Relaxed structures from a DFT study of SiMe3F adsorbed on fluorinated α-Al2O3(0001), with 15.3 bridging F per nm²

They can include metastable forms and reference structures, such as a clean host or a free molecule. Learned potentials proposed many of the starting structures, and made any amorphous part.

A slab (Al42C3F43H9O42Si), relaxed in r2SCAN+rVV10 with the first 28 atoms held:
140
Lattice="12.5758 0 0 -6.2879 10.891 0 0 0 27" pbc="T T F"
F 10.91 0.639 5
F 1.387 1.123 5.001
F 3.873 1.349 5.001
F 6.419 2.195 5.001
F 9.472 2.679 5
F -0.618 2.905 5
F 1.928 3.751 5
F 4.981 4.235 5
F 7.466 4.461 5
F -2.563 5.307 5
F 0.489 5.791 5
F 2.975 6.017 5
F 5.521 6.863 5
F -4.002 7.347 5
F -1.516 7.573 5
F 1.03 8.419 5.001
F 4.082 8.903 5
F 6.568 9.129 5
F -3.462 9.975 5
F -0.409 10.459 5
F 2.077 10.684 5
Al 5.391 1.038 5.824
Al 0.899 2.593 5.824
Al 8.984 4.149 5.824
Al 4.492 5.705 5.824
Al 0.001 7.261 5.824
Al -4.49 8.817 5.824
Al 3.594 10.373 5.824
Al 2.696 0.519 6.153
Al 10.78 2.074 6.152
Al 6.289 3.631 6.152
Al 1.797 5.187 6.152
Al -2.694 6.742 6.152
Al 5.39 8.298 6.153
Al 0.9 9.854 6.153
O 4.28 0.077 7.066
O 6.778 0.557 7.065
O 9.605 0.925 7.065
O -0.212 1.632 7.066
O 2.287 2.112 7.066
O 5.113 2.48 7.066
O 7.873 3.188 7.066
O 10.371 3.668 7.065
O 0.622 4.035 7.065
O 3.381 4.744 7.065
O 5.88 5.223 7.065
O 8.707 5.592 7.065
O -1.11 6.3 7.065
O 1.389 6.78 7.067
O 4.215 7.147 7.067
O 6.975 7.856 7.065
O -3.102 8.336 7.066
O -0.276 8.704 7.066
O 2.483 9.411 7.068
O 4.982 9.891 7.066
O -4.767 10.259 7.066
Al 0 -0.001 7.881
Al 8.086 1.556 7.88
Al 3.594 3.112 7.879
Al -0.897 4.668 7.879
Al 7.187 6.224 7.879
Al 2.696 7.78 7.892
Al -1.795 9.336 7.881
Al 5.39 1.038 8.425
Al 0.898 2.592 8.425
Al 8.984 4.149 8.425
Al 4.492 5.707 8.425
Al 0.002 7.262 8.426
Al -4.49 8.817 8.425
Al 3.592 10.371 8.427
O 8.36 0.117 9.238
O 11.188 0.482 9.243
O 1.112 0.961 9.243
O 3.87 1.669 9.243
O 6.696 2.041 9.241
O 9.197 2.518 9.242
O -0.622 3.223 9.241
O 2.206 3.594 9.241
O 4.705 4.074 9.242
O 7.464 4.78 9.241
O -2.286 5.15 9.242
O 0.212 5.626 9.238
O 2.973 6.337 9.244
O 5.803 6.706 9.239
O 8.301 7.185 9.242
O -1.519 7.892 9.242
O 1.307 8.26 9.245
O 3.807 8.741 9.244
O 6.566 9.448 9.242
O -3.184 9.817 9.243
O -0.685 10.297 9.241
Al 2.695 0.518 10.163
Al 10.779 2.074 10.163
Al 6.289 3.631 10.16
Al 1.796 5.188 10.153
Al -2.692 6.742 10.163
Al 5.39 8.297 10.16
Al 0.9 9.856 10.161
Al 8.084 1.557 10.475
Al 3.594 3.111 10.473
Al -0.898 4.666 10.474
Al 7.19 6.225 10.473
Al 2.694 7.784 10.502
Al -1.794 9.335 10.477
Al 6.287 10.889 10.477
F 7.049 0.407 11.307
F 9.598 1.244 11.311
F -0.486 1.467 11.312
F 2.566 1.958 11.312
F 5.107 2.804 11.314
F 7.598 3.026 11.31
F -1.925 3.512 11.312
F 0.618 4.348 11.305
F 3.106 4.579 11.313
F 6.16 5.07 11.309
F 8.703 5.91 11.311
F -1.381 6.134 11.312
F 1.654 6.615 11.301
F 4.222 7.452 11.3
F 6.704 7.691 11.311
F -2.822 8.18 11.313
F -0.28 9.024 11.311
F 2.214 9.271 11.294
F 5.262 9.732 11.312
F -4.773 10.579 11.313
F -2.283 10.803 11.312
H 4.632 5.511 13.319
H 1.673 4.921 13.641
F 2.649 7.856 13.608
H 5.407 6.818 14.217
C 4.656 6.027 14.28
C 1.653 5.437 14.602
H 0.665 5.889 14.72
Si 2.989 6.721 14.708
H 4.988 5.311 15.035
H 1.771 4.685 15.386
C 2.996 7.576 16.357
H 3.746 8.369 16.385
H 2.024 8.026 16.571
H 3.222 6.874 17.163

A slab (Al42C3F43H9O42Si), relaxed in r2SCAN+rVV10 with the first 28 atoms held:
140
Lattice="12.5758 0 0 -6.2879 10.891 0 0 0 27" pbc="T T F"
F 10.91 0.639 5
F 1.387 1.123 5.001
F 3.873 1.349 5.001
F 6.419 2.195 5.001
F 9.472 2.679 5
F -0.618 2.905 5
F 1.928 3.751 5
F 4.981 4.235 5
F 7.466 4.461 5
F -2.563 5.307 5
F 0.489 5.791 5
F 2.975 6.017 5
F 5.521 6.863 5
F -4.002 7.347 5
F -1.516 7.573 5
F 1.03 8.419 5.001
F 4.082 8.903 5
F 6.568 9.129 5
F -3.462 9.975 5
F -0.409 10.459 5
F 2.077 10.684 5
Al 5.391 1.038 5.824
Al 0.899 2.593 5.824
Al 8.984 4.149 5.824
Al 4.492 5.705 5.824
Al 0.001 7.261 5.824
Al -4.49 8.817 5.824
Al 3.594 10.373 5.824
Al 2.696 0.52 6.154
Al 10.78 2.075 6.152
Al 6.288 3.63 6.153
Al 1.798 5.185 6.153
Al -2.694 6.742 6.152
Al 5.391 8.298 6.152
Al 0.899 9.854 6.153
O 4.28 0.076 7.066
O 6.779 0.555 7.066
O 9.605 0.924 7.066
O -0.212 1.632 7.066
O 2.287 2.112 7.068
O 5.113 2.48 7.068
O 7.874 3.188 7.066
O 10.372 3.668 7.066
O 0.622 4.036 7.066
O 3.382 4.744 7.068
O 5.88 5.224 7.066
O 8.707 5.592 7.066
O -1.11 6.3 7.066
O 1.388 6.78 7.066
O 4.216 7.148 7.065
O 6.975 7.855 7.066
O -3.103 8.335 7.066
O -0.277 8.703 7.066
O 2.483 9.411 7.066
O 4.982 9.891 7.066
O -4.768 10.258 7.066
Al 0.001 0 7.88
Al 8.085 1.556 7.88
Al 3.595 3.112 7.892
Al -0.897 4.668 7.88
Al 7.187 6.223 7.88
Al 2.696 7.779 7.878
Al -1.796 9.336 7.881
Al 5.389 1.038 8.426
Al 0.901 2.592 8.426
Al 8.985 4.149 8.425
Al 4.492 5.703 8.426
Al 0 7.262 8.425
Al -4.491 8.816 8.425
Al 3.594 10.373 8.425
O 8.363 0.112 9.242
O 11.188 0.481 9.242
O 1.11 0.957 9.238
O 3.871 1.669 9.244
O 6.701 2.037 9.238
O 9.2 2.517 9.242
O -0.62 3.224 9.243
O 2.206 3.594 9.244
O 4.704 4.073 9.245
O 7.464 4.78 9.24
O -2.285 5.15 9.243
O 0.214 5.63 9.241
O 2.971 6.339 9.239
O 5.798 6.705 9.242
O 8.299 7.184 9.243
O -1.519 7.892 9.243
O 1.307 8.263 9.242
O 3.807 8.74 9.242
O 6.564 9.445 9.241
O -3.184 9.816 9.241
O -0.684 10.297 9.242
Al 2.694 0.518 10.161
Al 10.782 2.074 10.163
Al 6.289 3.628 10.158
Al 1.799 5.186 10.154
Al -2.693 6.742 10.163
Al 5.391 8.297 10.161
Al 0.898 9.856 10.163
Al 8.087 1.557 10.475
Al 3.594 3.107 10.502
Al -0.896 4.667 10.476
Al 7.188 6.222 10.475
Al 2.693 7.782 10.471
Al -1.797 9.337 10.477
Al -6.287 10.889 10.475
F 7.059 0.402 11.311
F 9.601 1.243 11.312
F -0.484 1.466 11.311
F 2.542 1.95 11.294
F 5.124 2.788 11.299
F 7.605 3.027 11.308
F -1.923 3.512 11.313
F 0.62 4.357 11.31
F 3.112 4.598 11.302
F 6.16 5.067 11.309
F 8.702 5.91 11.312
F -1.382 6.135 11.313
F 1.665 6.627 11.31
F 4.206 7.465 11.312
F 6.697 7.687 11.314
F -2.823 8.18 11.312
F -0.281 9.023 11.312
F 2.209 9.247 11.312
F 5.259 9.734 11.311
F -4.774 10.569 11.307
F -2.284 10.804 11.31
H 4.612 5.917 13.356
F 3.57 3.039 13.613
H 1.614 5.43 13.668
H 5.783 4.989 14.295
C 4.794 5.453 14.327
C 1.776 4.932 14.625
H 1.012 4.159 14.735
Si 3.481 4.205 14.729
H 4.822 6.247 15.077
H 1.619 5.67 15.415
H 4.764 2.902 16.387
C 3.784 3.382 16.367
H 3.031 2.617 16.567
H 3.75 4.105 17.185

A slab (Al42C3F43H9O42Si), relaxed in r2SCAN+rVV10 with the first 28 atoms held:
140
Lattice="12.5758 0 0 -6.2879 10.891 0 0 0 27" pbc="T T F"
F 10.91 0.639 5
F 1.387 1.123 5.001
F 3.873 1.349 5.001
F 6.419 2.195 5.001
F 9.472 2.679 5
F -0.618 2.905 5
F 1.928 3.751 5
F 4.981 4.235 5
F 7.466 4.461 5
F -2.563 5.307 5
F 0.489 5.791 5
F 2.975 6.017 5
F 5.521 6.863 5
F -4.002 7.347 5
F -1.516 7.573 5
F 1.03 8.419 5.001
F 4.082 8.903 5
F 6.568 9.129 5
F -3.462 9.975 5
F -0.409 10.459 5
F 2.077 10.684 5
Al 5.391 1.038 5.824
Al 0.899 2.593 5.824
Al 8.984 4.149 5.824
Al 4.492 5.705 5.824
Al 0.001 7.261 5.824
Al -4.49 8.817 5.824
Al 3.594 10.373 5.824
Al 2.696 0.52 6.153
Al 10.78 2.075 6.152
Al 6.288 3.63 6.153
Al 1.798 5.186 6.153
Al -2.694 6.742 6.152
Al 5.391 8.299 6.152
Al 0.899 9.854 6.152
O 4.28 0.076 7.066
O 6.778 0.556 7.065
O 9.605 0.924 7.066
O -0.212 1.632 7.065
O 2.287 2.112 7.067
O 5.113 2.48 7.067
O 7.873 3.188 7.066
O 10.372 3.668 7.066
O 0.622 4.036 7.066
O 3.382 4.744 7.067
O 5.88 5.224 7.066
O 8.707 5.592 7.066
O -1.11 6.3 7.066
O 1.388 6.78 7.065
O 4.216 7.148 7.065
O 6.975 7.855 7.065
O -3.103 8.335 7.066
O -0.277 8.704 7.066
O 2.483 9.412 7.066
O 4.982 9.892 7.065
O -4.768 10.258 7.065
Al 0.001 0.001 7.88
Al 8.085 1.556 7.879
Al 3.594 3.112 7.892
Al -0.896 4.668 7.88
Al 7.187 6.223 7.878
Al 2.696 7.779 7.879
Al -1.796 9.336 7.881
Al 5.389 1.038 8.426
Al 0.901 2.593 8.427
Al 8.985 4.149 8.425
Al 4.491 5.704 8.425
Al 0.001 7.262 8.425
Al -4.491 8.817 8.425
Al 3.594 10.373 8.425
O 8.362 0.113 9.242
O 11.188 0.482 9.242
O 1.11 0.957 9.237
O 3.872 1.669 9.244
O 6.7 2.038 9.238
O 9.199 2.517 9.241
O -0.62 3.225 9.242
O 2.206 3.594 9.244
O 4.705 4.074 9.244
O 7.463 4.781 9.241
O -2.285 5.15 9.243
O 0.214 5.63 9.241
O 2.97 6.34 9.238
O 5.798 6.705 9.242
O 8.299 7.185 9.242
O -1.519 7.892 9.243
O 1.306 8.264 9.242
O 3.807 8.741 9.241
O 6.564 9.445 9.24
O -3.184 9.817 9.24
O -0.684 10.297 9.242
Al 2.694 0.518 10.161
Al 10.782 2.074 10.163
Al 6.288 3.629 10.153
Al 1.799 5.187 10.159
Al -2.693 6.742 10.162
Al 5.39 8.299 10.159
Al 0.898 9.856 10.162
Al 0.001 -0.001 10.475
Al 8.087 1.557 10.474
Al 3.591 3.108 10.501
Al -0.895 4.667 10.476
Al 7.188 6.224 10.472
Al 2.693 7.781 10.473
Al -1.797 9.337 10.476
F 7.058 0.404 11.311
F 9.6 1.244 11.312
F -0.485 1.467 11.31
F 2.543 1.949 11.294
F 5.123 2.792 11.301
F 7.604 3.029 11.306
F -1.924 3.513 11.312
F 0.62 4.358 11.311
F 3.115 4.599 11.299
F 6.16 5.068 11.313
F 8.7 5.91 11.312
F -1.384 6.135 11.312
F 1.666 6.628 11.31
F 4.209 7.467 11.307
F 6.697 7.688 11.313
F -2.824 8.18 11.312
F -0.282 9.024 11.312
F 2.209 9.249 11.311
F 5.259 9.735 11.31
F -4.774 10.569 11.306
F -2.283 10.804 11.311
H 4.568 5.941 13.302
F 3.546 3.05 13.618
H 6.562 3.676 13.659
H 3.041 5.962 14.184
C 4.102 5.715 14.261
C 6.126 3.427 14.628
Si 4.342 3.931 14.714
H 6.238 2.351 14.78
H 4.545 6.373 15.012
H 6.714 3.934 15.397
C 3.586 3.527 16.362
H 2.523 3.777 16.377
H 3.684 2.464 16.59
H 4.071 4.086 17.165

A slab (Al42C3F43H9O42Si), relaxed in r2SCAN+rVV10 with the first 28 atoms held:
140
Lattice="12.5758 0 0 -6.2879 10.891 0 0 0 27" pbc="T T F"
F 10.91 0.639 5
F 1.387 1.123 5.001
F 3.873 1.349 5.001
F 6.419 2.195 5.001
F 9.472 2.679 5
F -0.618 2.905 5
F 1.928 3.751 5
F 4.981 4.235 5
F 7.466 4.461 5
F -2.563 5.307 5
F 0.489 5.791 5
F 2.975 6.017 5
F 5.521 6.863 5
F -4.002 7.347 5
F -1.516 7.573 5
F 1.03 8.419 5.001
F 4.082 8.903 5
F 6.568 9.129 5
F -3.462 9.975 5
F -0.409 10.459 5
F 2.077 10.684 5
Al 5.391 1.038 5.824
Al 0.899 2.593 5.824
Al 8.984 4.149 5.824
Al 4.492 5.705 5.824
Al 0.001 7.261 5.824
Al -4.49 8.817 5.824
Al 3.594 10.373 5.824
Al 2.696 0.52 6.153
Al 10.78 2.074 6.152
Al 6.288 3.631 6.153
Al 1.798 5.186 6.152
Al -2.694 6.742 6.152
Al 5.391 8.298 6.151
Al 0.899 9.854 6.152
O 4.28 0.076 7.066
O 6.779 0.556 7.065
O 9.605 0.924 7.065
O -0.212 1.632 7.065
O 2.287 2.112 7.067
O 5.113 2.48 7.067
O 7.874 3.188 7.065
O 10.372 3.668 7.065
O 0.622 4.036 7.065
O 3.382 4.744 7.066
O 5.88 5.224 7.065
O 8.707 5.592 7.065
O -1.11 6.3 7.065
O 1.388 6.78 7.065
O 4.216 7.148 7.064
O 6.975 7.855 7.065
O -3.103 8.335 7.066
O -0.277 8.704 7.066
O 2.484 9.412 7.065
O 4.982 9.892 7.065
O -4.768 10.259 7.065
Al 0.001 0.001 7.88
Al 8.085 1.556 7.88
Al 3.594 3.112 7.891
Al -0.897 4.668 7.878
Al 7.187 6.223 7.88
Al 2.696 7.78 7.878
Al -1.796 9.336 7.88
Al 5.39 1.039 8.426
Al 0.901 2.592 8.425
Al 8.984 4.149 8.424
Al 4.493 5.704 8.424
Al 0 7.263 8.424
Al -4.491 8.817 8.425
Al 3.594 10.373 8.424
O 8.363 0.112 9.241
O 11.189 0.482 9.242
O 1.111 0.958 9.238
O 3.87 1.669 9.243
O 6.703 2.038 9.236
O 9.201 2.517 9.24
O -0.62 3.225 9.241
O 2.206 3.593 9.242
O 4.705 4.074 9.243
O 7.464 4.781 9.24
O -2.285 5.151 9.241
O 0.214 5.629 9.238
O 2.971 6.34 9.236
O 5.799 6.706 9.241
O 8.299 7.185 9.242
O -1.519 7.892 9.242
O 1.307 8.264 9.239
O 3.808 8.741 9.241
O 6.564 9.446 9.241
O -3.184 9.817 9.24
O -0.684 10.297 9.241
Al 1.799 5.186 10.148
Al 2.695 0.52 10.16
Al 10.782 2.075 10.161
Al 6.29 3.629 10.158
Al -2.694 6.744 10.161
Al 5.39 8.297 10.161
Al 0.899 9.856 10.161
Al 8.088 1.557 10.474
Al 3.598 3.11 10.5
Al -0.898 4.669 10.471
Al 7.186 6.222 10.475
Al 2.695 7.782 10.471
Al -1.796 9.338 10.476
Al -6.287 10.889 10.474
F 7.059 0.402 11.309
F 9.602 1.243 11.31
F -0.483 1.468 11.311
F 2.546 1.954 11.299
F 5.129 2.781 11.289
F 7.609 3.029 11.305
F -1.921 3.513 11.313
F 0.619 4.359 11.309
F 3.108 4.597 11.299
F 6.159 5.067 11.31
F 8.702 5.911 11.311
F -1.382 6.136 11.31
F 1.659 6.628 11.301
F 4.207 7.464 11.31
F 6.699 7.689 11.312
F -2.824 8.181 11.311
F -0.281 9.023 11.31
F 2.209 9.247 11.311
F 5.259 9.735 11.31
F -4.774 10.573 11.309
F -2.284 10.805 11.31
F 3.74 3.109 13.598
H 2.492 5.988 13.565
H 0.747 3.47 13.662
H 4.103 5.976 14.285
C 3.061 5.691 14.446
C 1.162 3.269 14.651
H 1.102 2.192 14.826
Si 2.916 3.867 14.763
H 2.684 6.266 15.296
H 0.526 3.764 15.388
C 3.716 3.389 16.37
H 4.758 3.713 16.399
H 3.697 2.307 16.512
H 3.201 3.847 17.218
